Relaxed structures: P3121 Te(10-10) on I-42d SiO2(100)

4 cells of Te(10-10) on 3 of SiO2(100), with [1-210] along [011]; the film is strained by +3.7% and −3.0% in the plane and −0.8% along its normal. The learned potential PET-MAD placed the film on the substrate, for up to three pairs of terminations. DFT then relaxed up to 6 Å on each side of the interface, with the rest of the substrate held and the rest of the film rigid, and the same atoms of each slab alone.

The strained slab of P3121 Te(10-10) alone (Te72), relaxed in r2SCAN+rVV10:
72
Lattice="4.8856 7.2981 0 -9.7713 7.2981 0 0 0 34.56" pbc="T T F"
Te 1.261 4.28 6.676
Te -3.624 7.929 6.676
Te 3.704 7.929 6.676
Te -1.181 11.578 6.676
Te -3.416 4.505 7.594
Te -8.302 8.154 7.594
Te -0.973 8.154 7.594
Te -5.859 11.803 7.594
Te -0.3 5.557 8.629
Te -5.186 9.206 8.629
Te 2.143 9.206 8.629
Te -2.743 12.855 8.629
Te 0.211 2.553 10.51
Te -4.675 6.202 10.51
Te 2.654 6.202 10.51
Te -2.232 9.851 10.51
Te -2.007 6.457 11.538
Te -6.893 10.106 11.538
Te 0.436 10.106 11.538
Te -4.45 13.755 11.538
Te -1.354 3.844 12.502
Te -6.24 7.493 12.502
Te 1.089 7.493 12.502
Te -3.797 11.142 12.502
Te -0.976 0.762 14.32
Te -5.861 4.411 14.32
Te 1.467 4.411 14.32
Te -3.419 8.06 14.32
Te -3.229 4.632 15.375
Te -8.114 8.281 15.375
Te -0.786 8.281 15.375
Te -5.671 11.93 15.375
Te -2.576 2.02 16.338
Te -7.461 5.669 16.338
Te -0.133 5.669 16.338
Te -5.018 9.318 16.338
Te 0.246 2.586 18.156
Te -4.64 6.236 18.156
Te 2.688 6.236 18.156
Te -2.197 9.885 18.156
Te -2.007 6.457 19.211
Te -6.893 10.106 19.211
Te 0.436 10.106 19.211
Te -4.45 13.755 19.211
Te -1.354 3.844 20.174
Te -6.24 7.493 20.174
Te 1.089 7.493 20.174
Te -3.797 11.142 20.174
Te -0.976 0.762 21.992
Te -5.861 4.411 21.992
Te 1.467 4.411 21.992
Te -3.419 8.06 21.992
Te -3.229 4.632 23.047
Te -8.114 8.281 23.047
Te -0.786 8.281 23.047
Te -5.671 11.93 23.047
Te -2.496 2.054 24.015
Te -7.382 5.703 24.015
Te -0.053 5.703 24.015
Te -4.939 9.352 24.015
Te 0.508 2.723 25.926
Te -4.378 6.372 25.926
Te 2.951 6.372 25.926
Te -1.935 10.021 25.926
Te -1.735 6.614 27.019
Te -6.62 10.263 27.019
Te 0.708 10.263 27.019
Te -4.177 13.912 27.019
Te -0.979 4.086 27.917
Te -5.865 7.735 27.917
Te 1.463 7.735 27.917
Te -3.422 11.384 27.917
